Relaxed structures from a DFT study of these cases:
- the sublimation Ga2(tBu)4(CH5N2)2(s) → Ga2(tBu)4(CH5N2)2(g) (CH5N2 has SMILES CN[NH-]); molecular crystal, 4 formula units per primitive cell
- the sublimation 1/2 Ga2(tBu)4(CH5N2)2(s) → GaC9H23N2(g) (CH5N2 has SMILES CN[NH-]); molecular crystal, 4 formula units per primitive cell
- solid Ga2(tBu)4(CH5N2)2 (CH5N2 has SMILES CN[NH-]); molecular crystal, 4 formula units per primitive cell
- gaseous Ga2(tBu)4(CH5N2)2 (CH5N2 has SMILES CN[NH-]); 4 formula units per primitive cell
- gaseous GaC9H23N2, the monomer of Ga2(tBu)4(CH5N2)2 (CH5N2 has SMILES CN[NH-]); 4 formula units per primitive cell

They can include metastable forms, forms that only their symmetry keeps from distorting, and reference structures, such as a clean host or a free molecule. Many lattices were held, and may come from another functional.

The crystal (GaC9H23N2), relaxed in rev-vdW-DF2 with the lattice free:
{"group": "P2_1/c", "cell": {"a": 11.235, "b": 12.313, "c": 17.122, "beta": 103.02}, "sites": [["C", "4e", 0.0043, 0.726, 0.1606], ["C", "4e", 0.0243, 0.5626, 0.2489], ["C", "4e", 0.0474, 0.6072, 0.17], ["C", "4e", 0.1075, 0.2161, 0.642], ["C", "4e", 0.1823, 0.0714, 0.9897], ["C", "4e", 0.1849, 0.6048, 0.1749], ["C", "4e", 0.1932, 0.6299, 0.5027], ["C", "4e", 0.207, 0.5149, 0.6239], ["C", "4e", 0.2221, 0.606, 0.8617], ["C", "4e", 0.2272, 0.5137, 0.9229], ["C", "4e", 0.2429, 0.5225, 0.5426], ["C", "4e", 0.2898, 0.0851, 0.3947], ["C", "4e", 0.3057, 0.5517, 0.0032], ["C", "4e", 0.3412, 0.109, 0.8368], ["C", "4e", 0.4492, 0.2444, 0.1047], ["C", "4e", 0.4751, 0.7156, 0.6735], ["C", "4e", 0.4766, 0.1009, 0.8358], ["C", "4e", 0.4888, 0.0305, 0.7639], ["Ga", "4e", 0.0518, 0.0245, 0.426], ["Ga", "4e", 0.4281, 0.532, 0.5619], ["H", "4e", 0.0199, 0.7366, 0.6051], ["H", "4e", 0.035, 0.6646, 0.9885], ["H", "4e", 0.038, 0.2204, 0.1192], ["H", "4e", 0.0542, 0.0226, 0.7599], ["H", "4e", 0.0565, 0.7247, 0.7111], ["H", "4e", 0.0718, 0.1634, 0.6835], ["H", "4e", 0.0725, 0.0672, 0.2481], ["H", "4e", 0.077, 0.611, 0.2999], ["H", "4e", 0.0841, 0.0759, 0.9909], ["H", "4e", 0.0924, 0.6331, 0.4943], ["H", "4e", 0.0935, 0.2354, 0.3397], ["H", "4e", 0.1061, 0.5133, 0.6148], ["H", "4e", 0.1711, 0.5834, 0.8011], ["H", "4e", 0.1777, 0.1994, 0.543], ["H", "4e", 0.1799, 0.6803, 0.8795], ["H", "4e", 0.187, 0.061, 0.9267], ["H", "4e", 0.1908, 0.2438, 0.176], ["H", "4e", 0.2087, 0.6454, 0.1233], ["H", "4e", 0.2129, 0.64, 0.4427], ["H", "4e", 0.2217, 0.5217, 0.1779], ["H", "4e", 0.2246, 0.1505, 0.0095], ["H", "4e", 0.2311, 0.7009, 0.5394], ["H", "4e", 0.2337, 0.6492, 0.2294], ["H", "4e", 0.2401, 0.5847, 0.6631], ["H", "4e", 0.242, 0.1142, 0.335], ["H", "4e", 0.2422, 0.0595, 0.1571], ["H", "4e", 0.2729, 0.6295, 0.0223], ["H", "4e", 0.2898, 0.1467, 0.7804], ["H", "4e", 0.2979, 0.1546, 0.4364], ["H", "4e", 0.2995, 0.0284, 0.8403], ["H", "4e", 0.308, 0.0072, 0.5519], ["H", "4e", 0.3161, 0.6277, 0.8568], ["H", "4e", 0.3267, 0.1587, 0.8873], ["H", "4e", 0.3797, 0.7156, 0.6801], ["H", "4e", 0.384, 0.0631, 0.3904], ["H", "4e", 0.3847, 0.1916, 0.1272], ["H", "4e", 0.396, 0.6061, 0.4162], ["H", "4e", 0.4014, 0.565, 0.9974], ["H", "4e", 0.4109, 0.1729, 0.5967], ["H", "4e", 0.4171, 0.5276, 0.7449], ["H", "4e", 0.4299, 0.0631, 0.708], ["H", "4e", 0.4584, 0.554, 0.2695], ["H", "4e", 0.4642, 0.747, 0.3487], ["H", "4e", 0.4689, 0.2445, 0.2725], ["H", "4e", 0.4801, 0.731, 0.1225], ["H", "4e", 0.4821, 0.7427, 0.9951], ["N", "4e", 0.0293, 0.1034, 0.5282], ["N", "4e", 0.1385, 0.1501, 0.5787], ["N", "4e", 0.4646, 0.2035, 0.0279], ["N", "4e", 0.4738, 0.5995, 0.4621]]}

A free molecule (18 C, 2 Ga, 46 H and 4 N atoms), relaxed in rev-vdW-DF2:
70
pbc="F F F"
H -1.064 -2.658 -1.34
H 1.064 2.658 1.34
H -3.274 -2.24 -0.29
H -3.274 -2.376 -2.083
H -3.326 -0.768 -1.31
H 3.274 2.24 0.29
H 3.274 2.376 2.083
H 3.326 0.768 1.31
H -1.009 3.928 -0.665
H 0.193 3.172 -1.746
H -1.192 4.047 -2.431
H -3.431 3.019 -0.608
H -3.865 1.58 -1.561
H -3.488 3.109 -2.383
H -1.905 2.052 -3.807
H -0.453 1.217 -3.216
H -2.035 0.431 -3.071
H -0.379 0.858 3.04
H -1.52 -0.489 2.775
H -1.964 0.833 3.869
H -2.486 3.496 1.303
H -0.99 3.222 2.232
H -2.569 3.081 3.031
H -4.069 1.112 2.631
H -3.651 -0.143 1.445
H -4.117 1.484 0.892
H 1.009 -3.928 0.665
H -0.193 -3.172 1.746
H 1.192 -4.047 2.431
H 3.431 -3.019 0.608
H 3.865 -1.58 1.561
H 3.488 -3.109 2.383
H 1.905 -2.052 3.807
H 0.453 -1.217 3.216
H 2.035 -0.431 3.071
H 0.379 -0.858 -3.04
H 1.52 0.489 -2.775
H 1.964 -0.833 -3.869
H 2.486 -3.496 -1.303
H 0.99 -3.222 -2.232
H 2.569 -3.081 -3.031
H 4.069 -1.112 -2.631
H 3.651 0.143 -1.445
H 4.117 -1.484 -0.892
H -1.293 -1.469 0.702
H 1.293 1.469 -0.702
N -1.45 -1.707 -1.311
N 1.45 1.707 1.311
C -2.903 -1.783 -1.234
C 2.903 1.783 1.234
C -0.885 3.37 -1.608
C -3.204 2.461 -1.529
C -1.514 1.399 -3
C -1.442 0.603 2.917
C -2.027 2.872 2.086
C -3.557 0.935 1.663
C 0.885 -3.37 1.608
C 3.204 -2.461 1.529
C 1.514 -1.399 3
C 1.442 -0.603 -2.917
C 2.027 -2.872 -2.086
C 3.557 -0.935 -1.663
C -1.72 2.08 -1.644
C -2.087 1.372 1.764
C 1.72 -2.08 1.644
C 2.087 -1.372 -1.764
N -0.899 -1.036 -0.154
N 0.899 1.036 0.154
Ga -1.167 0.996 -0.008
Ga 1.167 -0.996 0.008

A free molecule (9 C, 1 Ga, 23 H and 2 N atoms), relaxed in rev-vdW-DF2:
35
pbc="F F F"
H 0.733 -1.566 -2.075
H 0.211 0.245 -3.576
H -0.967 -1.952 -3.791
H -1.877 -0.5 -4.333
H -2.202 -1.217 -2.725
H 0.782 2.932 -0.269
H -0.244 2.462 -1.654
H -0.844 3.633 -0.447
H 0.132 2.157 2.116
H -1.336 1.178 2.361
H -1.474 2.884 1.873
H -2.917 2.234 -0.089
H -2.334 1.057 -1.3
H -2.799 0.511 0.338
H 2.587 -2.077 -0.334
H 1.145 -3.059 0.039
H 2.512 -3.012 1.178
H 2.008 0.524 2.368
H 3.097 0.042 1.042
H 3.012 -0.937 2.526
H 0.971 -2.331 3.053
H -0.432 -2.356 1.958
H -0.069 -0.894 2.913
N 0.275 -0.688 -1.802
N -0.449 -0.077 -2.86
Ga 0.208 -0.089 -0.056
C -1.415 -0.989 -3.462
C -0.252 2.705 -0.581
C -0.881 1.959 1.73
C -2.308 1.318 -0.231
C 1.912 -2.399 0.476
C 2.408 -0.34 1.813
C 0.384 -1.719 2.339
C -0.871 1.57 0.247
C 1.292 -1.207 1.213

A free molecule (9 C, 1 Ga, 23 H and 2 N atoms), relaxed in rev-vdW-DF2:
35
pbc="F F F"
H -1.886 1.928 0.066
H -3.523 0.283 -0.586
H -3.132 2.312 -2
H -3.711 0.84 -2.853
H -1.975 1.276 -2.889
H 2.978 0.448 0.543
H 2.397 1.965 -0.19
H 3.126 1.982 1.434
H 1.741 -0.574 2.556
H 0.309 0.244 3.234
H 1.922 0.974 3.414
H 1.103 3.134 2.391
H 0.322 3.152 0.792
H -0.526 2.446 2.194
H 0.8 -0.933 -2.602
H -0.963 -1.186 -2.44
H 0.136 -2.583 -2.618
H 1.689 -2.373 0.804
H 2.366 -1.649 -0.677
H 1.652 -3.278 -0.728
H -1.936 -2.229 -0.334
H -0.869 -2.729 1.009
H -0.835 -3.62 -0.531
N -1.673 0.966 -0.226
N -2.646 0.414 -1.101
Ga -0.076 0.127 0.171
C -2.882 1.262 -2.264
C 2.468 1.401 0.755
C 1.27 0.409 2.718
C 0.457 2.55 1.706
C 0.025 -1.58 -2.158
C 1.543 -2.269 -0.284
C -0.934 -2.609 -0.085
C 1.096 1.19 1.408
C 0.168 -1.691 -0.634
